Relaxed crystal structures

ZrHgSiTe (P4/nmm), relaxed in r2SCAN+rVV10:
{"group": "P4/nmm", "origin": 2, "cell": {"a": 3.679, "c": 13.992}, "sites": [["Si", "2a", 0.75, 0.25, 0], ["Zr", "2c", 0.25, 0.25, 0.1521], ["Te", "2c", 0.25, 0.25, 0.7507], ["Hg", "2c", 0.25, 0.25, 0.4316]]}

CsZr2AlSiTe2 (I-4m2), relaxed in r2SCAN+rVV10:
{"group": "I-4m2", "cell": {"a": 3.772, "c": 25.288}, "sites": [["Cs", "2a", 0, 0, 0], ["Al", "2c", 0, 0.5, 0.25], ["Si", "2d", 0, 0.5, 0.75], ["Zr", "4e", 0, 0, 0.1642], ["Te", "4e", 0, 0, 0.3894]]}

KLa3TeSe2 (P4/nmm), relaxed in r2SCAN+rVV10:
{"group": "P4/nmm", "origin": 2, "cell": {"a": 4.364, "c": 26.594}, "sites": [["La", "2c", 0.25, 0.25, 0.0578], ["Se", "2c", 0.25, 0.25, 0.943], ["Se", "2c", 0.25, 0.25, 0.1685], ["La", "2c", 0.25, 0.25, 0.8272], ["La", "2c", 0.25, 0.25, 0.2771], ["Te", "2c", 0.25, 0.25, 0.6975], ["K", "2c", 0.25, 0.25, 0.5683]]}

CsLa3TeSe2 (P4/nmm), relaxed in r2SCAN+rVV10:
{"group": "P4/nmm", "origin": 2, "cell": {"a": 4.369, "c": 28.204}, "sites": [["La", "2c", 0.25, 0.25, 0.0544], ["Se", "2c", 0.25, 0.25, 0.9462], ["Se", "2c", 0.25, 0.25, 0.1588], ["La", "2c", 0.25, 0.25, 0.837], ["La", "2c", 0.25, 0.25, 0.2612], ["Te", "2c", 0.25, 0.25, 0.7148], ["Cs", "2c", 0.25, 0.25, 0.5836]]}

CsLa7As4Te2Se (I-4m2), relaxed in r2SCAN+rVV10:
{"group": "I-4m2", "cell": {"a": 4.395, "c": 51.584}, "sites": [["Cs", "2c", 0, 0.5, 0.25], ["La", "2a", 0, 0, 0], ["Se", "2b", 0, 0, 0.5], ["As", "4e", 0, 0, 0.0585], ["La", "4e", 0, 0, 0.4397], ["La", "4e", 0, 0, 0.118], ["As", "4e", 0, 0, 0.3817], ["Te", "4e", 0, 0, 0.1866], ["La", "4e", 0, 0, 0.3261]]}

CsBe5Hf6AsTe6 (P-62m), relaxed in r2SCAN+rVV10:
{"group": "P-62m", "cell": {"a": 6.48, "c": 13.468}, "sites": [["Cs", "1b", 0, 0, 0.5], ["As", "1a", 0, 0, 0], ["Be", "2c", "1/3", "2/3", 0], ["Be", "3f", 0.3469, 0, 0], ["Hf", "6i", 0.6595, 0, 0.131], ["Te", "6i", 0.332, 0, 0.2695]]}

BeHfTe (P63/mmc), relaxed in r2SCAN+rVV10:
{"group": "P6_3/mmc", "cell": {"a": 3.843, "c": 19.61}, "sites": [["Hf", "4e", 0, 0, 0.1675], ["Be", "2c", "1/3", "2/3", 0.25], ["Be", "2d", "1/3", "2/3", 0.75], ["Te", "4f", "1/3", "2/3", 0.0777]]}

PbBe4Hf4Te4 (C2/m), relaxed in r2SCAN+rVV10:
{"group": "C2/m", "cell": {"a": 7.383, "b": 7.461, "c": 10.341, "beta": 104.98}, "sites": [["Pb", "2c", 0, 0, 0.5], ["Be", "8j", 0.1429, 0.2526, 0.0487], ["Te", "8j", 0.2243, 0.2465, 0.2885], ["Hf", "4i", 0.9221, 0, 0.1287], ["Hf", "4i", 0.4217, 0, 0.1329]]}

Hf2Be2PbTe2 (Cmmm), relaxed in r2SCAN+rVV10:
{"group": "Cmmm", "cell": {"a": 3.671, "b": 21.071, "c": 3.69}, "sites": [["Hf", "4i", 0, 0.1863, 0], ["Be", "4j", 0, 0.2732, 0.5], ["Pb", "2a", 0, 0, 0], ["Te", "4j", 0, 0.3872, 0.5]]}

Hf6Be2PbSi4Te2 (Cmmm), relaxed in r2SCAN+rVV10:
{"group": "Cmmm", "cell": {"a": 3.685, "b": 40.715, "c": 3.686}, "sites": [["Pb", "2a", 0, 0, 0], ["Te", "4j", 0, 0.4415, 0.5], ["Hf", "4i", 0, 0.0958, 0], ["Be", "4j", 0, 0.3827, 0.5], ["Si", "4j", 0, 0.1468, 0.5], ["Hf", "4i", 0, 0.3351, 0], ["Hf", "4j", 0, 0.2145, 0.5], ["Si", "4i", 0, 0.2688, 0]]}

Hf12Be4PbSi8Te4 (C2/m), relaxed in r2SCAN+rVV10:
{"group": "C2/m", "cell": {"a": 7.379, "b": 7.413, "c": 20.005, "beta": 97.33}, "sites": [["Pb", "2c", 0, 0, 0.5], ["Te", "8j", 0.256, 0.2481, 0.3923], ["Hf", "4i", 0.9816, 0, 0.3138], ["Hf", "4i", 0.4827, 0, 0.3144], ["Be", "8j", 0.2185, 0.2507, 0.2717], ["Si", "8j", 0.9476, 0.2502, 0.211], ["Hf", "4i", 0.1849, 0, 0.1748], ["Hf", "4i", 0.6852, 0, 0.1747], ["Hf", "8j", 0.9001, 0.2501, 0.0724], ["Si", "4i", 0.1383, 0, 0.0386], ["Si", "4i", 0.6383, 0, 0.0385]]}

Hf3BeSi2Te (Cmcm), relaxed in r2SCAN+rVV10:
{"group": "Cmcm", "cell": {"a": 3.704, "b": 37.436, "c": 3.68}, "sites": [["Si", "4c", 0, 0.0204, 0.25], ["Hf", "4c", 0, 0.4616, 0.25], ["Hf", "4c", 0, 0.0926, 0.25], ["Si", "4c", 0, 0.3882, 0.25], ["Be", "4c", 0, 0.6443, 0.25], ["Hf", "4c", 0, 0.8338, 0.25], ["Te", "4c", 0, 0.7077, 0.25]]}

Hf10Ta2Be4CdSi8Te4 (C2/m), relaxed in r2SCAN+rVV10:
{"group": "C2/m", "cell": {"a": 7.344, "b": 7.337, "c": 19.666, "beta": 95.23}, "sites": [["Cd", "2c", 0, 0, 0.5], ["Te", "8j", 0.2222, 0.2503, 0.3945], ["Hf", "4i", 0.9502, 0, 0.3146], ["Hf", "4i", 0.4545, 0, 0.3164], ["Be", "8j", 0.1917, 0.2477, 0.2719], ["Si", "8j", 0.9271, 0.2507, 0.2112], ["Ta", "4i", 0.1684, 0, 0.176], ["Hf", "4i", 0.6691, 0, 0.1748], ["Hf", "8j", 0.8929, 0.2506, 0.073], ["Si", "4i", 0.1339, 0, 0.0398], ["Si", "4i", 0.6349, 0, 0.038]]}

Hf10Ta2Be4HgSi8Te4 (C2/m), relaxed in r2SCAN+rVV10:
{"group": "C2/m", "cell": {"a": 7.33, "b": 7.338, "c": 20.443, "beta": 95.15}, "sites": [["Hg", "2c", 0, 0, 0.5], ["Te", "8j", 0.2207, 0.2503, 0.3795], ["Hf", "4i", 0.9493, 0, 0.3023], ["Hf", "4i", 0.4533, 0, 0.3036], ["Be", "8j", 0.191, 0.2482, 0.262], ["Si", "8j", 0.9262, 0.2505, 0.203], ["Ta", "4i", 0.1675, 0, 0.1696], ["Hf", "4i", 0.6679, 0, 0.1681], ["Hf", "8j", 0.8928, 0.2506, 0.0702], ["Si", "4i", 0.1339, 0, 0.0385], ["Si", "4i", 0.635, 0, 0.0366]]}

Hf10Ta2Be4HgSi8Te4 (C2/m), relaxed in r2SCAN:
{"group": "C2/m", "cell": {"a": 7.347, "b": 7.368, "c": 21.152, "beta": 95}, "sites": [["Hg", "2c", 0, 0, 0.5], ["Te", "8j", 0.2178, 0.2505, 0.367], ["Hf", "4i", 0.9472, 0, 0.2923], ["Hf", "4i", 0.4509, 0, 0.293], ["Be", "8j", 0.1892, 0.2484, 0.2535], ["Si", "8j", 0.9248, 0.2502, 0.1963], ["Ta", "4i", 0.1666, 0, 0.1644], ["Hf", "4i", 0.6666, 0, 0.1628], ["Hf", "8j", 0.8922, 0.2506, 0.0678], ["Si", "4i", 0.1336, 0, 0.0374], ["Si", "4i", 0.6347, 0, 0.0354]]}

Hf10Ta2Be4HgSi8Te4 (Cmmm), relaxed in r2SCAN+rVV10:
{"group": "Cmmm", "cell": {"a": 3.664, "b": 40.881, "c": 7.341}, "sites": [["Hg", "2a", 0, 0, 0], ["Te", "8n", 0, 0.439, 0.2511], ["Hf", "4i", 0, 0.0985, 0], ["Hf", "4j", 0, 0.0997, 0.5], ["Be", "8n", 0, 0.3805, 0.2465], ["Si", "8n", 0, 0.1489, 0.2449], ["Ta", "4i", 0, 0.3341, 0], ["Hf", "4j", 0, 0.334, 0.5], ["Hf", "8n", 0, 0.215, 0.2473], ["Si", "4i", 0, 0.2688, 0], ["Si", "4j", 0, 0.2685, 0.5]]}

Hf10Ta2Be4HgSi8Te4 (P2/m), relaxed in r2SCAN+rVV10:
{"group": "P2/m", "cell": {"a": 7.361, "b": 3.652, "c": 20.538, "beta": 95.12}, "sites": [["Hg", "1a", 0, 0, 0], ["Te", "2n", 0.2823, 0.5, 0.122], ["Te", "2n", 0.7799, 0.5, 0.122], ["Hf", "2m", 0.0496, 0, 0.197], ["Hf", "2m", 0.5505, 0, 0.1994], ["Be", "2n", 0.3068, 0.5, 0.2387], ["Be", "2n", 0.8134, 0.5, 0.2387], ["Si", "2m", 0.3197, 0, 0.2976], ["Si", "2m", 0.8298, 0, 0.2977], ["Ta", "2n", 0.0831, 0.5, 0.3313], ["Hf", "2n", 0.5835, 0.5, 0.3321], ["Hf", "2m", 0.3563, 0, 0.4295], ["Hf", "2m", 0.8587, 0, 0.4299], ["Si", "2n", 0.1151, 0.5, 0.4617], ["Si", "2n", 0.6164, 0.5, 0.4634]]}

Hf10Ta2Be4HgSi8Te4 (C2/m), relaxed in r2SCAN+rVV10:
{"group": "C2/m", "cell": {"a": 40.768, "b": 3.668, "c": 7.337, "beta": 90.1}, "sites": [["Hg", "2a", 0, 0, 0], ["Te", "4i", 0.4396, 0, 0.2537], ["Te", "4i", 0.4394, 0, 0.7506], ["Hf", "4i", 0.0986, 0, -0.0008], ["Hf", "4i", 0.0989, 0, 0.4977], ["Be", "4i", 0.3812, 0, 0.252], ["Be", "4i", 0.3808, 0, 0.7508], ["Si", "4i", 0.1494, 0, 0.249], ["Si", "4i", 0.1484, 0, 0.7489], ["Hf", "4i", 0.3336, 0, -0.0006], ["Hf", "4i", 0.3335, 0, 0.5024], ["Ta", "4i", 0.2161, 0, 0.2496], ["Hf", "4i", 0.2156, 0, 0.7497], ["Si", "4i", 0.2685, 0, -0.0032], ["Si", "4i", 0.2684, 0, 0.5036]]}
